Relaxed structures: P4/mmm NbIr(101) on P63/mmc Mg(10-11)

4 cells of NbIr(101) on 3 of Mg(10-11), with [12-1] along [1-10-1]; the film is strained by +3.4% and −1.8% in the plane and −0.7% along its normal. The learned potential PET-MAD placed the film on the substrate, for up to three pairs of terminations. DFT then relaxed up to 6 Å on each side of the interface, with the rest of the substrate held and the rest of the film rigid, and the same atoms of each slab alone.

The interface (24 Ir, 30 Mg and 24 Nb atoms), relaxed in r2SCAN+rVV10:
78
Lattice="-4.7126 -5.9012 0 4.7126 -5.9012 0 0 0 38.4" pbc="T T F"
Mg 0.004 -10.304 7.299
Mg -1.567 -4.403 7.299
Mg 1.575 -4.403 7.299
Mg -3.138 -7.115 7.645
Mg 0.004 -7.115 7.645
Mg 3.145 -7.115 7.645
Mg -1.567 -8.97 9.682
Mg 1.575 -8.971 9.682
Mg 0.004 -3.069 9.682
Mg 0.001 -11.716 10.102
Mg -1.57 -5.815 10.102
Mg 1.572 -5.815 10.102
Mg -3.142 -7.667 12.109
Mg 0 -7.667 12.109
Mg 3.142 -7.667 12.109
Mg -3.142 -4.507 12.512
Mg 0 -4.507 12.512
Mg 3.142 -4.507 12.512
Mg -0.014 -0.409 14.54
Mg -1.572 -6.363 14.585
Mg 1.588 -6.311 14.561
Mg -1.563 -3.22 14.843
Mg -0.025 -9.107 14.976
Mg 1.596 -3.217 15.003
Mg -3.088 -4.957 17.047
Mg -0.044 -5.001 17.042
Mg 1.657 -7.817 17.186
Mg -0.06 -1.85 17.169
Mg 3.14 -5.025 17.367
Mg -1.551 -7.668 17.454
Ir -1.625 -4.945 19.53
Nb 0.498 -9.324 19.591
Ir 3.101 -7.813 19.559
Nb 0.582 -6.631 19.629
Nb -4.117 -6.116 19.619
Nb 0.621 -3.444 19.554
Ir -1.962 -7.872 19.996
Ir 2.764 -4.907 19.978
Ir 0.34 -4.916 21.807
Ir 0.342 -1.945 21.806
Nb -2.123 -3.433 21.854
Ir 0.176 -10.819 21.957
Ir 0.177 -7.845 21.96
Nb 2.618 -6.632 21.987
Nb -2.098 -6.133 21.985
Nb 2.585 -3.438 22.146
Nb -0.432 -9.332 24.263
Ir -2.788 -7.857 24.263
Ir 1.925 -7.857 24.263
Nb -0.432 -6.382 24.263
Nb 4.281 -6.382 24.263
Ir -2.788 -4.907 24.263
Ir 1.925 -4.907 24.263
Nb -0.432 -3.431 24.263
Nb 1.235 -9.332 26.541
Ir -1.121 -7.857 26.541
Nb -3.478 -6.382 26.541
Nb 1.235 -6.382 26.541
Ir -1.121 -4.907 26.541
Ir 3.591 -4.907 26.541
Nb 1.235 -3.431 26.541
Ir -1.121 -1.956 26.541
Nb -1.849 -9.336 28.729
Nb -1.849 -6.386 28.729
Nb 2.864 -6.386 28.729
Nb -1.849 -3.435 28.729
Ir 0.473 -10.812 28.994
Ir 0.473 -7.861 28.994
Ir 0.473 -4.911 28.994
Ir 0.473 -1.96 28.994
Ir -1.857 -7.857 30.965
Ir 2.856 -7.857 30.965
Ir -1.857 -4.906 30.965
Ir 2.856 -4.906 30.965
Nb 0.506 -9.335 31.175
Nb -4.206 -6.385 31.175
Nb 0.506 -6.385 31.175
Nb 0.506 -3.434 31.175

The strained slab of P4/mmm NbIr(101) alone (24 Ir and 24 Nb atoms), relaxed in r2SCAN+rVV10:
48
Lattice="-4.7126 -5.9012 0 4.7126 -5.9012 0 0 0 25.6" pbc="T T F"
Nb 0.2 -6.358 6.92
Nb 0.187 -9.183 6.973
Nb 0.192 -3.596 6.961
Nb 0.179 -0.511 6.98
Ir -2.263 -4.912 7.246
Ir -2.239 -7.862 7.251
Ir 2.599 -7.872 7.272
Ir 2.625 -4.906 7.276
Ir 0.254 -10.808 9.197
Ir 0.282 -7.853 9.22
Ir 0.289 -4.92 9.223
Ir 0.258 -1.968 9.201
Nb -2.102 -6.381 9.449
Nb 2.608 -6.394 9.472
Nb -2.105 -3.47 9.463
Nb 2.606 -3.405 9.468
Nb -0.43 -9.339 11.664
Ir -2.786 -7.864 11.664
Ir 1.926 -7.864 11.664
Nb -0.43 -6.388 11.664
Nb 4.283 -6.388 11.664
Ir -2.786 -4.913 11.664
Ir 1.926 -4.913 11.664
Nb -0.43 -3.438 11.664
Nb 1.237 -9.339 13.941
Ir -1.12 -7.864 13.941
Nb -3.476 -6.388 13.941
Nb 1.237 -6.388 13.941
Ir -1.12 -4.913 13.941
Ir 3.593 -4.913 13.941
Nb 1.237 -3.438 13.941
Ir -1.12 -1.962 13.941
Nb -1.847 -9.343 16.129
Nb -1.847 -6.392 16.129
Nb 2.865 -6.392 16.129
Nb -1.847 -3.442 16.129
Ir 0.474 -10.818 16.395
Ir 0.474 -7.868 16.395
Ir 0.474 -4.917 16.395
Ir 0.474 -1.967 16.395
Ir -1.855 -7.863 18.366
Ir 2.858 -7.863 18.366
Ir -1.855 -4.913 18.366
Ir 2.858 -4.913 18.366
Nb 0.508 -9.342 18.575
Nb -4.205 -6.391 18.575
Nb 0.508 -6.391 18.575
Nb 0.508 -3.441 18.575
